Relaxed structures: amorphous Ge16As5Te40Se39

A learned potential made each cell by melting and quenching, and DFT then relaxed it at 0 K.

A cell of the glass, with its volume free (As4Ge16Se39Te40), relaxed in r2SCAN+rVV10:
99
Lattice="14.8986 0 0 0 14.8986 0 0 0 14.8986" pbc="T T T"
As 1.146 2.9 0.03
As 9.277 0.039 0.218
As 6.238 12.049 0.199
Te 1.605 12.341 0.185
Te 7.822 3.137 1.056
Se 12.681 9.651 1.058
Se 2.931 7.359 1.221
As 14.255 7.819 1.176
Se 9.096 8.141 1.306
Se 4.457 10.806 1.277
Se 12.391 6.213 1.461
Te 2.751 0.221 1.599
Te 5.104 3.549 2.132
Te 1.891 4.274 2.27
Ge 11.259 8.144 2.257
Te 8.006 10.274 2.295
Te 0.079 0.554 2.401
Te 10.159 11.957 2.481
Te 11.464 0.543 3.035
Te 11.717 3.364 2.951
Se 0.388 11.925 3.003
Te 6.561 13.729 3.153
Te 9.122 4.087 3.37
Se 6.017 7.427 3.397
Ge 3.651 7.702 3.492
Se 14.726 7.832 3.602
Te 3.871 13.479 3.602
Ge 0.927 2.481 3.927
Ge 0.839 9.966 4.116
Se 3.214 9.825 4.444
Se 5.838 3.663 4.616
Te 12.891 13.775 4.747
Te 11.48 8.354 4.837
Te 8.005 0.425 4.97
Te 2.534 6.06 5.188
Ge 6.146 5.944 5.261
Se 2.677 1.769 5.356
Te 8.799 8.572 5.383
Se 14.223 3.126 5.611
Se 14.53 10.521 6.119
Se 8.189 6.296 6.457
Se 6.862 11.799 6.611
Se 4.439 6.529 6.807
Ge 1.065 2.273 7.011
Se 9.38 2.974 7.117
Se 14.127 6.644 7.067
Te 11.447 13.336 7.051
Ge 7.165 14.117 7.091
Se 5.062 0.271 7.261
Te 6.99 3.461 7.841
Se 0.434 0.119 7.883
Te 2.467 12.141 7.857
Te 0.151 8.885 8.013
Te 10.215 9.935 7.986
Se 12.142 0.628 8.191
Se 1.918 3.861 8.527
Ge 9.945 1.276 8.682
Te 3.811 9.785 8.662
Ge 6.194 10.923 8.728
Ge 0.079 5.36 8.905
Ge 4.112 13.823 8.959
Se 8.339 14.498 9.169
Te 8.016 9.16 9.509
Se 13.179 3.964 9.636
Te 12.072 10.956 9.943
Se 11.883 7.237 10.135
Ge 0.934 0.128 10.204
Se 3.245 0.689 10.343
Se 5.807 12.748 10.254
Te 7.535 4.313 10.483
Te 1.263 6.969 10.546
Se 5.303 8.034 10.608
Se 10.26 2.608 10.665
Te 5.086 5.556 10.92
Se 0.289 12.814 10.909
Ge 12.644 5.444 11.438
Se 11.423 13.797 11.609
Se 14.59 1.342 11.848
Te 11.649 9.096 11.895
Ge 10.34 0.909 12.328
Ge 13.718 14.066 12.361
Te 2.991 9.23 12.561
Te 9.146 6.472 12.693
Te 2.976 13.301 12.816
Te 14.789 5.87 12.926
Se 8.153 0.214 12.958
Te 6.806 10.51 13.015
Te 2.506 4.343 13.149
Se 11.007 4.832 13.121
Te 6.612 4.786 13.685
Te 0.633 9.97 13.755
Se 4.696 2.978 13.986
Se 6.512 8.286 14.217
Se 5.018 13.974 14.194
Se 11.083 1.572 14.48
Se 13.887 3.791 14.606
Te 10.48 12.595 14.706
Ge 4.25 8.856 14.807
Te 13.722 13.136 14.805

A cell of the glass, with its volume free (As6Ge16Se39Te40), relaxed in r2SCAN+rVV10:
101
Lattice="15.0311 0 0 0 15.0311 0 0 0 15.0311" pbc="T T T"
Ge 0.326 11.699 0.115
Se 5.953 14.775 0.271
As 14.577 1.139 0.389
Se 9.425 2.497 0.354
Ge 8.739 4.766 0.368
Se 10.609 6.254 0.643
Te 6.551 11.093 0.648
Se 3.868 2.715 0.739
Se 13.261 3.183 0.712
Se 10.284 9.837 0.738
As 6.166 2.05 0.958
Te 13.086 14.266 1.502
Se 7.095 7.479 1.613
Te 4.013 11.782 1.764
Ge 9.441 7.921 1.906
Ge 1.129 9.252 1.893
Se 9.373 13.738 1.875
Te 3.65 8.461 2.037
Se 7.328 5.217 2.236
Se 0.922 1.417 2.364
Ge 9.785 11.447 2.416
Se 0.704 11.569 2.464
Te 3.127 5.79 2.55
Te 14.382 7.719 2.886
Te 5.788 0.934 3.344
Se 7.756 10.829 3.519
Se 11.769 11.435 3.707
Se 12.067 1.353 3.916
Se 14.73 4.379 4.037
Ge 14.397 2.017 4.067
Se 10.121 7.816 4.215
Te 3.98 10.922 4.411
Te 8.87 14.3 4.381
Se 8.822 2.97 5.193
Te 12.568 5.077 5.166
Ge 8.588 9.373 5.178
Te 6.18 2.792 5.323
Te 3.352 5.68 5.271
Ge 10.624 12.612 5.394
Se 2.971 12.984 5.47
Te 6.118 5.933 5.602
Te 13.704 8.735 5.573
Te 0.099 11.046 5.96
Se 14.878 0.811 6.092
Ge 12.506 0.672 6.161
Te 9.213 5.126 6.393
Te 6.637 8.54 6.664
Te 6.897 12.734 6.691
Se 9.664 10.855 6.773
Se 11.896 13.597 7.108
Se 2.273 8.425 7.338
Te 4.615 14.095 7.265
Se 11.644 2.31 7.671
Te 13.473 5.519 7.804
Te 12.513 9.706 8.239
As 1.326 10.46 8.23
Te 8.677 1.569 8.682
Te 2.253 1.762 8.657
Te 11.543 7.113 8.79
Te 8.596 4.252 9.061
Ge 7.101 11.7 9.138
Te 4.547 3.139 9.214
Se 5.208 6.886 9.356
Ge 2.889 7.485 9.41
Te 6.111 0.8 9.624
Te 13.171 1.419 9.594
Se 14.621 9.616 9.704
Se 4.856 10.916 9.757
Te 8.428 9.285 9.937
Se 1.856 5.439 10.072
Se 8.047 13.545 10.266
Ge 5.864 8.863 10.48
Se 11.954 13.273 10.768
Se 0.405 12.913 10.976
As 11.143 0.489 11.09
Ge 2.065 1.01 11.16
Se 2.407 8.776 11.357
Te 13.78 4.273 11.48
As 10.125 11.9 11.51
Se 3.758 14.431 11.685
Se 14.996 0.041 11.792
Te 11.168 4.414 12.221
Ge 1.767 6.575 12.176
Te 11.626 9.784 12.186
As 2.428 12.485 12.277
Se 1.903 2.9 12.611
Te 6.367 3.27 12.576
Te 9.021 8.758 12.666
Te 5.749 8.59 13.037
Te 14.403 6.519 13.107
Te 5.776 11.41 13.055
Te 7.232 14.398 13.078
Se 7.633 5.359 13.321
Se 12.025 0.578 13.354
Ge 3.942 3.676 13.592
Se 3.395 5.983 13.873
Te 9.426 12.792 13.907
Ge 11.503 2.733 14.192
Se 1.866 13.392 14.416
Se 0.846 9.464 14.513
Te 12.963 12.408 14.533

A cell of the glass, with its volume free (As4Ge16Se39Te40), relaxed in r2SCAN+rVV10:
99
Lattice="14.8365 0 0 0 14.8365 0 0 0 14.8365" pbc="T T T"
Te 8.822 0.269 0.04
Se 8.681 4.473 0.03
Te 5.061 2.472 0.369
Se 11.955 2.659 0.705
Se 0.386 8.302 0.834
Te 11.638 6.598 1.145
Te 0.815 1.878 1.264
Te 11.786 10.587 1.417
Te 7.979 11.99 1.42
Ge 0.637 6.07 1.599
Se 4.036 9.49 1.723
Ge 3.555 11.851 1.816
Se 1.172 11.706 2.087
Te 7.405 1.022 2.278
Se 2.853 5.71 2.42
Ge 1.774 9.423 2.396
Se 11.693 12.735 2.865
Se 6.237 4.63 2.966
Te 10.108 8.922 3.042
Ge 12.939 8.629 3.083
Te 1.874 0.237 3.198
Se 13.952 5.368 3.27
Se 10.097 3.923 3.488
As 6.091 7.021 3.513
Se 4.624 12.986 3.617
Te 3.876 2.092 3.69
Te 6.699 11.484 3.843
Se 9.004 0.112 4.097
As 0.651 3.839 4.414
Se 12.709 1.32 4.477
Ge 8.061 4.564 4.467
Ge 2.634 6.665 4.606
Se 1.369 8.693 4.622
Ge 10.404 1.909 4.729
Se 8.155 6.953 4.8
Ge 11.389 11.821 5.037
Se 9.492 10.341 5.147
Se 13.319 10.398 5.2
Se 4.792 6.986 5.538
Te 11.672 6.796 5.904
Te 13.531 3.181 6.033
Se 2.358 12.661 5.969
Se 1.59 5.213 6.171
Te 7.513 3.092 6.587
Te 3.77 2.016 6.669
Te 11.05 13.676 6.744
Te 5.8 0.137 6.936
Se 9.969 2.528 7.019
Ge 12.717 8.872 7.042
Te 8.366 12.52 7.048
Te 5.874 10.642 7.053
Se 0.824 11.86 7.603
Se 0.028 0.572 7.79
As 9.914 6.092 7.807
Te 4.259 12.707 7.827
Se 14.753 8.01 7.966
Se 8.471 7.988 8.214
Se 11.595 10.303 8.56
Se 14.691 4.218 9.055
As 0.817 13.649 9.259
Ge 0.887 2.095 9.38
Se 3.22 2.091 9.485
Se 11.331 6.575 9.702
Ge 10.236 8.673 9.666
Te 3.801 5.307 9.791
Te 0.486 9.581 9.844
Te 8.763 12.367 9.815
Te 4.469 7.971 9.952
Se 13.502 12.973 10.137
Se 11.496 1.383 10.299
Te 8.64 3.636 10.377
Te 5.59 11.821 10.76
Te 8.234 0.01 10.864
Te 1.273 5.275 10.891
Se 7.787 5.832 11.318
Ge 13.2 0.116 11.42
Se 3.138 11.325 11.53
Se 9.41 9.621 11.623
Se 0.338 1.395 11.653
Te 5.553 14.503 11.65
Ge 10.705 2.991 11.904
Te 13.758 8.425 11.907
Se 12.339 4.713 12.223
Te 4.367 8.375 12.73
Te 11.083 12.106 12.705
Se 6.122 2.547 12.804
Te 2.663 13.403 13.079
Te 13.535 10.791 13.234
Ge 6.877 4.791 13.256
Te 10.619 8.151 13.733
Te 12.452 14.271 13.807
Te 4.595 5.925 13.942
Te 2.645 1.737 14.025
Ge 9.935 2.525 14.232
Se 0.295 4.832 14.427
Te 6.863 10.246 14.411
Ge 12.733 4.676 14.559
Te 8.029 7.803 14.762
Se 4.491 13.043 14.798

A cell of the glass, with its volume free (As6Ge16Se39Te40), relaxed in r2SCAN+rVV10:
101
Lattice="14.9343 0 0 0 14.9343 0 0 0 14.9343" pbc="T T T"
Se 2.814 8.479 0.332
Te 13.432 0.879 0.768
Se 5.938 3.199 0.785
As 8.722 6.188 1.224
Te 10.265 13.904 1.659
Te 6.614 11.085 1.81
Te 9.446 11.316 1.751
Te 1.754 12.121 1.795
Ge 14.715 6.549 2.147
Te 6.102 14.747 2.083
Te 5.337 6.979 2.312
Te 0.461 0.571 2.652
Se 9.211 8.04 2.679
Se 0.199 4.294 2.84
As 6.686 2.252 2.879
Se 12.402 6.737 2.918
Se 11.338 2.971 3.02
Se 1.128 8.182 3.238
Te 3.539 10.622 3.385
Se 12.754 10.303 3.723
Ge 12.926 4.409 3.779
Te 4.291 2.188 3.903
Ge 7.25 7.632 3.974
Te 9.243 4.411 4.386
Te 6.69 13.403 4.435
Te 9.976 14.459 4.457
Ge 12.809 8.24 4.881
Te 13.84 1.079 4.985
Te 4.048 12.728 5.083
Se 6.836 9.662 5.162
Te 4.087 4.465 5.459
As 12.443 11.968 5.477
Se 7.34 5.911 5.58
Te 0.32 7.658 5.603
Se 10.022 12.181 5.564
Te 1.563 3.298 5.78
Se 13.02 4.631 6.127
Se 10.892 7.912 6.227
Se 0.888 12.562 6.151
Ge 10.799 5.486 6.254
Ge 0.406 14.826 6.809
Se 11.261 1.492 6.925
Te 7.145 1.901 6.903
Se 4.362 7.396 7.081
Ge 6.25 8.856 7.318
Se 12.718 10.705 7.523
Te 2.324 1.42 7.682
Te 5.857 14.439 7.654
Ge 14.566 12.089 8.139
Te 5.847 3.866 8.202
Se 8.075 7.987 8.544
Te 5.009 10.811 8.534
Te 10.202 14.585 8.466
Se 13.981 14.321 8.694
Te 10.153 4.992 8.752
Ge 11.663 2.848 8.864
Se 14.039 3.086 8.911
Se 2.322 5.612 9.03
Se 13.861 7.186 8.957
As 3.444 7.778 9.31
Se 1.025 11.093 9.753
Te 2.761 13.069 9.785
Se 5.189 0.281 10.011
Ge 0.46 6.124 10.43
Te 7.601 3.566 10.526
Se 10.214 11.075 10.527
Te 11.987 7.647 10.624
Te 10.881 1.21 10.707
Ge 7.006 8.389 10.657
Te 6.646 10.978 10.748
Se 5.115 6.931 10.869
Ge 14.567 3.849 11.102
Te 12.591 10.305 11.134
Te 7.506 14.578 11.079
Se 1.435 2.41 11.583
Se 1.236 7.896 11.856
Se 5.773 3.075 12.28
Se 8.576 7.95 12.334
As 2.075 13.291 12.317
Te 13.064 13.733 12.366
Se 12.794 3.549 12.67
Te 9.14 5.085 12.837
Se 3.528 0.208 12.88
Te 9.498 11.219 12.973
Se 3.469 11.415 12.978
Te 10.386 13.846 13.181
Se 14.674 10.36 13.776
Te 7.05 14.433 13.795
Se 9.459 2.669 13.917
Ge 1.352 2.88 13.907
Ge 7.165 2.14 13.974
Ge 1.534 6.929 14
Se 6.31 9.93 14.505
Te 2.958 4.853 14.568
Ge 1.944 10.615 14.613
Te 6.604 7.352 14.747
As 13.974 3.384 14.794
Se 10.583 6.33 14.756
Se 14.224 6.774 14.786
Te 13.995 12.641 14.757
Se 2.507 0.986 14.861

A cell of the glass, with its volume free (As4Ge16Se39Te40), relaxed in r2SCAN+rVV10:
99
Lattice="14.8981 0 0 0 14.8981 0 0 0 14.8981" pbc="T T T"
Te 10.902 11.248 0.125
Se 10.335 2.95 0.213
Te 8.421 6.512 0.442
Se 6.738 2.134 0.562
Se 3.845 10.216 0.801
Te 4.983 4.053 0.976
Se 5.31 13.467 1.03
Te 2.365 1.431 1.148
Ge 12.183 1.81 1.195
Se 2.577 6.384 1.153
Te 10.717 5.32 1.275
Se 13.814 3.462 1.587
As 11.741 13.116 1.789
Se 7.631 10.442 1.856
Se 8.731 14.288 1.999
Ge 6.541 0.36 2.111
Te 11.463 9.363 2.085
Ge 3.175 8.388 2.229
Ge 5.456 11.314 2.179
Te 2.488 13.861 2.23
Te 13.875 11.862 2.845
Se 5.132 7.427 3.213
Se 12.079 1.047 3.455
Se 1.448 9.403 3.487
Ge 9.788 0.519 3.811
Te 0.162 14.208 3.754
Se 9.062 2.766 3.877
Te 14.516 7.561 3.984
Ge 8.475 10.659 4.082
Se 10.845 10.874 4.077
Se 5.613 0.73 4.275
Se 6.093 4.602 4.528
As 0.943 4.301 4.641
Se 2.7 2.611 4.672
Se 12.205 5.322 4.737
Te 4.732 11.193 4.731
Ge 7.057 2.5 5.041
Se 8.081 8.502 5.054
Ge 5.707 8.757 5.055
Se 2.43 6.107 5.23
Te 7.568 12.607 5.542
Ge 4 4.355 5.626
Te 10.038 13.851 5.886
Te 13.776 9.027 6.182
Te 1.753 13.688 6.216
As 10.872 6.694 6.317
Se 8.85 5.38 6.514
Se 0.095 3.461 6.778
Ge 12.757 4.207 6.768
Se 11.425 2.276 7.116
Se 5.034 7.851 7.15
Se 7.611 1.88 7.29
Ge 9.416 3.417 7.728
Te 1.2 8.989 7.658
Te 9.237 9.1 7.968
Te 4.511 4.256 8.156
Te 0.009 0.517 8.293
Te 4.335 1.534 8.298
Se 12.082 5.908 8.286
Ge 6.709 8.846 8.603
Se 13.474 12.198 8.711
Te 2.52 12.469 8.699
Te 1.3 6.586 8.993
Se 5.991 11.07 8.974
Te 9.106 12.374 9.908
As 0.283 13.349 9.899
Te 13.779 9.87 9.988
Se 9.521 3.711 10.072
Te 2.28 1.593 10.168
Se 9.609 9.863 10.39
Se 6.337 7.423 10.469
Te 13.873 4.125 10.632
Te 7.029 3.031 10.735
Te 13.654 1.282 10.805
Te 11.271 13.824 10.767
Te 4.036 13.45 11.005
Ge 4.991 11.028 11.149
Te 14.551 7.133 11.159
Te 7.459 0.254 11.334
Te 3.015 9.363 11.373
Se 4.014 4.891 11.862
Se 12.455 10.256 12.128
Te 4.28 2.351 12.19
Ge 7.056 8.463 12.511
Te 1.555 11.52 12.628
Se 12.317 3.872 12.673
Te 9.769 0.197 12.78
Se 6.717 10.791 12.791
Se 7.709 4.342 12.929
Se 9.251 7.987 13.316
Se 1.258 3.85 13.514
Te 0.79 1.302 13.612
Ge 5.577 5.196 13.616
Te 1.385 7.124 13.723
Te 14.319 10.638 13.972
Se 5.508 7.534 14.089
Ge 13.988 4.442 14.315
Se 13.938 6.801 14.71
Te 12.782 14.558 14.733

A cell of the glass, with its volume free (As6Ge16Se39Te40), relaxed in r2SCAN+rVV10:
101
Lattice="14.8802 0 0 0 14.8802 0 0 0 14.8802" pbc="T T T"
Ge 3.152 2.849 0.012
Se 11.997 8.569 0.032
Ge 11.052 4.742 0.107
Te 9.602 13.41 0.196
Se 10.442 2.446 0.288
Se 4.72 1.043 0.374
Se 4.252 4.992 0.442
Te 12.891 14.398 0.712
Se 13.267 4.908 0.901
Se 9.437 6.202 1.097
Se 3.364 12.012 1.15
Se 1.229 2.63 1.342
Te 14.063 11.981 1.382
Se 10.129 11.263 1.539
Te 5.799 8.81 1.608
As 2.339 14.154 1.831
Te 8.567 0.022 2.345
Se 4.255 0.561 2.631
Se 7.476 3.584 2.621
Se 1.225 9.438 2.728
Te 2.267 4.39 3.045
Te 6.638 13.025 3.04
As 8.972 5.374 3.288
Ge 8.504 11.226 3.321
Ge 2.652 11.295 3.279
Se 7.723 8.977 3.397
Se 11.125 4.355 3.677
Te 3.853 7.098 3.925
Te 13.802 1.701 4.04
Se 14.027 6.612 3.977
Se 1.488 13.262 3.954
Te 11.906 14.681 4.379
Se 10.581 8.003 4.736
Ge 0.553 8.36 4.756
Te 4.665 10.75 4.816
Te 6.212 3.455 4.852
Se 9.728 11.753 5.32
Te 2.458 2.998 5.389
Te 5.964 6.092 5.422
Te 10.304 3.102 5.729
Ge 12.667 7.438 5.736
Se 3.951 14.724 5.949
Se 2.433 7.663 6.005
Te 7.757 14.801 6.049
Ge 9.848 9.609 6.321
Se 13.98 9.345 6.353
As 13.578 2.326 6.619
Te 13.125 13.275 6.575
Ge 4.007 12.428 6.717
Se 0.51 3.92 6.767
Te 0.167 0.188 7.242
As 5.656 0.923 7.258
As 10.187 5.263 7.257
Se 1.744 11.879 7.28
Se 7.808 9.011 7.415
Se 12.503 5.871 7.525
Te 9.426 0.653 8.156
Se 11.246 9.714 8.237
Te 5.981 12.013 8.339
Te 10.576 13.093 8.701
Se 6.624 5.947 9.06
Te 3.671 3.245 9.186
Te 7.448 3.542 9.379
Ge 9.112 9.592 9.364
Te 5.445 14.418 9.506
Te 10.16 4.064 9.592
Te 3.085 5.873 9.577
Se 1.328 8.642 9.56
Ge 1.522 12.167 9.657
Se 14.086 11.647 9.988
Te 14.552 3.076 10.086
Te 0.336 5.771 10.293
Te 8.681 11.876 10.498
Se 5.613 8.906 10.694
Se 2.82 10.444 10.671
Se 12.568 8.164 10.916
Te 1.85 14.462 10.884
Ge 14.542 9.515 10.985
Ge 7.115 7.126 11.078
Se 9.33 7.974 11.102
Te 12.343 0.457 11.318
Te 4.722 2.658 11.653
Te 8.262 0.353 12.443
Te 4.299 12.154 12.397
Te 13.467 2.697 12.641
Se 2.313 2.641 12.704
Se 10.789 5.624 12.803
Se 11.916 11.78 12.804
Ge 5.272 9.794 12.899
As 4.375 6.038 13.134
Se 6.791 6.033 13.147
Ge 12.602 7.163 13.086
Ge 13.322 13.744 13.064
Se 0.392 9.606 13.244
Te 1.029 13.314 13.201
Te 14.631 5.545 13.555
Te 7.065 12.978 13.793
Te 8.204 2.648 13.889
Se 3.809 8.286 14.105
Ge 13.267 10.463 14.24
Te 7.415 9.887 14.414
